Relaxed surfaces of C6NF5 (C2/c)

Miller indices refer to the conventional cell with roughly a = 17.4 Å, b = 7.6 Å, c = 8.9 Å, beta = 94.0°. A slab's termination, or an adsorbate's site, needn't be the most stable one. Unless it was free, the lattice is the bulk crystal's, which may come from another functional.

A (201) slab (48 C, 40 F and 8 N atoms), relaxed in r2SCAN+rVV10:
96
Lattice="7.4579 0 0 3.729 12.7104 0 0 0 21.8677" pbc="T T F"
F 8.872 7.124 6.483
F 6.736 8.792 6.518
F 3.928 8.119 6.631
C 9.058 8.433 6.553
C 2.888 8.946 6.626
C 7.965 9.292 6.566
C 8.158 10.661 6.633
F 7.069 11.418 6.642
N 5.119 0.668 6.688
F 7.856 1.816 6.694
C 5.474 2.009 6.723
F 3.15 2.447 6.731
C 6.767 2.569 6.738
C 4.392 2.909 6.742
C 3.072 10.315 6.702
C 9.45 11.218 6.697
C 6.952 3.937 6.793
C 4.573 4.278 6.794
F 8.181 4.445 6.818
C 5.859 4.795 6.833
F 3.528 5.099 6.811
F 4.314 10.77 6.772
N 9.811 12.559 6.759
F 6.049 6.101 6.911
F 6.011 10.436 9.301
C 5.828 11.745 9.388
F 8.152 12.081 9.403
C 6.926 12.595 9.43
C 0.644 0.926 9.522
C 3.016 1.252 9.497
C 1.729 1.822 9.532
F 4.111 2.002 9.529
N 2.348 3.981 9.511
F 7.073 5.141 9.531
C 1.998 5.324 9.538
F 4.324 5.757 9.513
C 3.081 6.222 9.545
F 3.498 11.448 9.451
C 4.545 12.268 9.45
F 6.86 1.393 9.564
N 1.38 3.165 9.565
C 8.168 5.892 9.562
C 7.983 7.26 9.615
C 2.906 7.591 9.604
F 6.757 7.771 9.632
F 3.951 8.413 9.601
C 9.079 8.112 9.653
F 8.896 9.422 9.726
F 5.167 1.046 12.142
C 5.351 2.356 12.215
F 3.028 2.697 12.236
F 7.68 2.055 12.266
C 6.635 2.877 12.264
C 4.254 3.208 12.253
C 6.81 4.246 12.322
C 4.439 4.576 12.305
C 5.727 5.144 12.33
F 3.344 5.327 12.337
N 5.109 7.303 12.303
F 7.84 8.466 12.339
C 5.458 8.646 12.336
F 3.131 9.075 12.304
C 4.373 9.542 12.345
F 8.053 4.711 12.355
N 6.077 6.487 12.356
C 6.745 9.216 12.371
C 6.926 10.583 12.438
C 4.545 10.911 12.417
F 3.498 11.73 12.417
F 8.152 11.097 12.465
C 5.828 11.434 12.48
F 2.282 0.032 12.566
F 2.32 4.367 14.957
C 2.13 5.673 15.035
F 4.452 6.023 15.05
F 7.257 5.369 15.057
C 8.302 6.19 15.073
C 3.223 6.531 15.075
C 8.121 7.559 15.126
C 3.038 7.899 15.129
F 6.879 8.021 15.137
C 9.203 8.459 15.144
N 9.811 10.62 15.109
F 4.314 12.408 15.096
C 6.801 0.153 15.166
C 6.617 1.522 15.242
F 7.657 2.349 15.237
F 4.127 8.652 15.173
N 8.848 9.8 15.18
F 7.069 11.76 15.225
C 9.45 11.961 15.171
C 8.158 12.517 15.235
C 4.236 1.176 15.301
F 3.007 1.676 15.35
C 5.329 2.035 15.315
F 5.143 3.344 15.385

A (311) slab (72 C, 60 F and 12 N atoms), relaxed in r2SCAN+rVV10:
144
Lattice="11.442 0 0 -4.926 12.2961 0 0 0 24.2217" pbc="T T F"
F 4.221 8.102 6.467
F -1.472 7.346 6.602
F -2.786 9.675 6.769
F 2.442 10.023 6.911
C 3.11 7.824 7.145
C -2.633 7.41 7.249
F 11.218 0.249 7.327
C -3.324 8.604 7.336
F 5.352 0.867 7.397
F 9.839 2.508 7.45
F 3.817 5.6 7.386
C 2.18 8.816 7.396
C 2.903 6.53 7.606
F 3.496 2.753 7.835
F 8.955 5.131 7.8
C 8.288 6.273 7.847
C 10.074 0.234 7.999
C 9.364 1.421 8.048
C 6.888 8.711 8.012
N 6.342 9.986 8.035
C 4.251 0.531 8.057
C 1.003 8.544 8.12
N 0.187 10.635 8.184
C 3.302 1.514 8.273
C 1.742 6.222 8.301
C 7.067 6.335 8.506
C 0.817 7.217 8.547
N -0.025 9.417 8.455
C -0.85 11.504 8.502
C 6.38 7.53 8.587
N 5.227 10.091 8.627
C 4.67 11.364 8.628
C 8.154 1.485 8.729
F 1.532 4.98 8.724
F 7.477 2.621 8.774
C 2.141 1.201 8.966
F 6.57 5.24 9.071
F 1.219 2.129 9.176
F -0.275 6.892 9.23
F 5.223 7.514 9.241
C -2.032 11.23 9.216
C 3.448 11.474 9.318
C 7.663 0.36 9.375
C -2.977 12.21 9.452
F -2.285 10.023 9.708
F 2.939 10.412 9.93
F 6.518 0.434 10.047
F -4.077 11.93 10.143
F -0.661 3.911 10.27
F 5.103 3.129 10.384
F 3.765 5.451 10.518
F 9.002 5.824 10.727
C 3.949 3.198 11.039
C 9.677 3.628 10.953
C 3.242 4.383 11.107
F 10.39 1.403 11.196
C 8.739 4.611 11.201
F 1.467 8.344 11.2
F 6.987 8.96 11.21
F 0.101 10.61 11.346
C 9.475 2.334 11.418
F 4.118 0.928 11.622
C 3.44 2.065 11.657
F 5.161 10.86 11.704
C 2.014 4.489 11.785
N 1.453 5.758 11.786
C 0.307 8.322 11.846
C 7.557 4.336 11.916
C 5.891 8.626 11.881
C -0.391 9.512 11.913
N 6.729 6.424 11.956
C 8.311 2.02 12.104
C 4.955 9.614 12.117
C 2.215 2.121 12.309
C 7.374 3.007 12.34
N 6.537 5.21 12.266
C 5.708 7.298 12.306
C 1.517 3.311 12.375
N 0.371 5.875 12.436
C -0.19 7.145 12.437
F 8.104 0.773 12.518
C -1.617 9.569 12.564
F -2.295 10.706 12.599
C 3.791 9.299 12.804
F 1.723 1.024 12.876
F 6.278 2.674 13.012
F 0.357 3.29 13.022
C 4.527 7.022 13.021
F 2.876 10.231 13.026
C -1.418 7.251 13.115
C -2.125 8.436 13.182
C 3.589 8.006 13.268
F 4.263 5.81 13.495
F -1.942 6.182 13.704
F -3.28 8.504 13.837
F 2.484 7.722 13.952
F 0.975 12 14.079
F 6.748 11.2 14.175
F 10.327 1.222 14.292
F 4.109 1.611 14.514
C 5.603 11.274 14.846
C -0.126 11.72 14.77
C 9.817 0.159 14.903
C 3.856 0.404 15.005
F 8.042 4.12 14.981
F 2.099 4.742 14.991
F 0.604 9.505 15.045
F 6.695 6.394 15.15
C -0.317 10.433 15.255
F 5.788 9.012 15.447
F 0.291 6.653 15.498
C 5.112 10.149 15.493
C 8.596 0.269 15.594
N 8.039 1.542 15.595
C 6.886 4.103 15.635
C 2.674 0.129 15.72
C 1.007 4.417 15.674
C 6.199 5.298 15.715
N 1.848 2.217 15.767
C 0.081 5.412 15.921
C -1.478 10.119 15.949
N 1.637 0.998 16.038
C 0.821 3.09 16.102
N 6.924 1.647 16.187
C 6.377 2.923 16.21
C 3.902 10.212 16.174
C -2.427 11.102 16.164
C 3.192 11.399 16.223
C 4.977 5.361 16.375
F 4.311 6.502 16.422
F -1.672 8.88 16.387
C -1.079 5.103 16.616
C -0.357 2.818 16.826
F -1.994 6.034 16.836
F 3.426 9.125 16.772
F -3.529 10.767 16.824
C 5.148 3.03 16.885
F 2.048 11.384 16.895
C 4.456 4.223 16.973
C -1.286 3.809 17.077
F -0.618 1.611 17.311
F 4.61 1.958 17.453
F 3.296 4.288 17.62
F 9.044 3.532 17.755

A (100) slab (48 C, 40 F and 8 N atoms), relaxed in r2SCAN+rVV10:
96
Lattice="7.4579 0 0 0 8.6775 0 0 0 28.4589" pbc="T T F"
F 1.432 4.04 6.435
F 6.025 8.379 6.435
F 3.948 3.207 7.03
F 3.51 7.546 7.03
C 1.616 2.999 7.233
C 5.842 7.338 7.233
F 6.75 2.738 7.444
F 0.708 7.077 7.444
C 2.898 2.579 7.549
C 4.56 6.918 7.549
C 0.518 2.332 7.762
C 6.94 6.671 7.762
C 3.07 1.51 8.407
C 4.388 5.848 8.407
C 0.698 1.266 8.622
C 6.76 5.605 8.622
F 4.312 1.14 8.697
F 3.146 5.479 8.697
C 1.985 0.822 8.981
C 5.473 5.161 8.981
F 7.06 0.679 9.089
F 0.398 5.018 9.089
N 5.123 4.124 9.836
N 2.335 8.463 9.836
N 6.09 3.528 10.398
N 1.368 7.867 10.398
F 3.354 2.627 11.124
F 4.104 6.966 11.124
C 5.737 2.487 11.246
C 1.721 6.826 11.246
F 0.604 2.172 11.548
F 6.853 6.511 11.548
C 4.448 2.035 11.589
C 3.01 6.374 11.589
C 6.819 1.795 11.82
C 0.639 6.134 11.82
C 4.262 0.955 12.429
C 3.196 5.293 12.429
F 3.035 0.551 12.742
C 6.642 0.71 12.656
F 4.423 4.89 12.742
C 0.815 5.049 12.656
C 5.358 0.277 12.95
C 2.1 4.616 12.95
F 0.229 0.083 13.188
F 7.229 4.422 13.188
F 2.285 3.565 13.734
F 5.173 7.904 13.734
F 5.173 3.067 14.725
F 2.285 7.406 14.725
F 0.229 2.21 15.271
F 7.229 6.549 15.271
C 5.358 2.016 15.509
C 2.1 6.355 15.509
F 3.035 1.742 15.717
F 4.423 6.081 15.717
C 6.642 1.583 15.803
C 0.815 5.922 15.803
C 4.262 1.339 16.03
C 3.196 5.677 16.03
C 6.819 0.498 16.639
C 0.639 4.837 16.639
F 0.604 0.121 16.911
C 4.448 0.258 16.87
F 6.853 4.46 16.911
C 3.01 4.597 16.87
C 1.721 4.145 17.213
C 5.737 8.484 17.213
F 4.104 4.005 17.335
F 3.354 8.344 17.335
N 1.368 3.104 18.061
N 6.09 7.442 18.061
N 2.335 2.508 18.623
N 5.123 6.847 18.623
F 7.06 1.614 19.37
F 0.398 5.953 19.37
C 1.985 1.471 19.478
C 5.473 5.81 19.478
C 0.698 1.027 19.837
F 4.312 1.153 19.762
C 6.76 5.366 19.837
F 3.146 5.492 19.762
C 3.07 0.784 20.051
C 4.388 5.122 20.051
C 6.94 4.3 20.697
C 0.518 8.639 20.697
C 4.56 4.053 20.91
C 2.898 8.392 20.91
F 0.708 3.894 21.015
F 6.75 8.232 21.015
C 5.842 3.633 21.226
C 1.616 7.972 21.226
F 3.51 3.425 21.429
F 3.948 7.764 21.429
F 6.025 2.592 22.024
F 1.432 6.93 22.024

A (001) slab (48 C, 40 F and 8 N atoms), relaxed in r2SCAN+rVV10:
96
Lattice="7.4579 0 0 3.729 8.2769 0 0 0 34.1823" pbc="T T F"
F 1.351 0.245 6.844
F 3.877 0.964 7.526
C 1.549 1.259 7.671
F 6.689 1.593 7.846
C 2.84 1.63 8.02
C 7.92 1.954 8.189
C 3.031 2.693 8.884
C 8.119 3.014 9.056
F 4.277 3.015 9.204
C 1.958 3.411 9.441
F 7.036 3.625 9.516
N 2.327 4.406 10.339
F 5.996 1.044 10.811
N 8.826 5.03 10.882
F 3.493 1.709 11.616
F 4.117 5.869 11.639
C 5.826 1.96 11.755
C 9.194 6.005 11.8
F 8.152 2.179 11.981
F 6.873 6.338 12.11
C 4.547 2.315 12.157
C 3.033 6.392 12.193
C 6.93 2.555 12.35
C 8.118 6.651 12.437
C 4.385 3.286 13.126
C 10.686 7.337 13.183
C 6.76 3.528 13.316
C 8.309 7.597 13.426
F 3.147 3.612 13.475
F 4.46 7.688 13.543
C 5.477 3.935 13.73
F 7.86 4.055 13.839
C 9.599 7.93 13.811
F 7.272 8.2 14.001
N 5.136 4.901 14.667
F 6.066 0.548 14.768
F 1.476 1.603 15.119
N 6.107 5.531 15.184
F 3.988 2.253 15.908
F 3.376 6.361 16.002
C 1.658 2.508 16.068
C 5.759 6.494 16.122
F 6.792 2.745 16.31
F 8.086 6.825 16.397
C 2.941 2.854 16.465
C 4.472 6.89 16.532
C 8.018 3.105 16.675
C 6.843 7.144 16.739
C 3.114 3.813 17.443
C 4.289 7.852 17.507
C 8.201 4.067 17.65
C 6.67 8.104 17.718
F 4.357 4.132 17.785
F 10.521 8.212 17.873
C 1.658 0.173 18.114
C 2.03 4.464 18.06
F 7.105 4.596 18.181
F 3.988 0.428 18.275
N 9.836 5.427 18.998
F 1.476 1.078 19.064
F 6.066 2.133 19.414
N 8.865 6.056 19.515
F 3.543 2.758 20.181
F 4.131 6.902 20.344
C 5.87 3.028 20.371
C 9.206 7.022 20.452
F 8.189 3.269 20.639
F 6.876 7.345 20.707
C 4.58 3.36 20.757
C 10.489 7.429 20.866
C 6.957 3.62 20.999
C 8.114 7.672 21.057
C 4.389 4.306 21.745
C 6.93 0.126 21.832
C 4.547 0.366 22.025
C 6.762 4.565 21.989
F 3.144 4.619 22.072
F 0.694 0.501 22.201
C 5.826 0.721 22.427
C 5.465 4.953 22.382
F 7.846 5.089 22.543
F 3.493 0.971 22.566
N 5.097 5.927 23.3
F 5.996 1.637 23.371
N 6.056 6.551 23.844
F 3.307 7.333 24.667
C 5.687 7.546 24.741
F 8.006 7.943 24.979
C 4.39 7.944 25.126
C 6.76 8.265 25.298
C 0.462 0.726 25.993
C 2.84 1.05 26.163
F 6.689 1.088 26.336
C 1.549 1.422 26.511
F 3.877 1.716 26.656
F 1.351 2.436 27.338
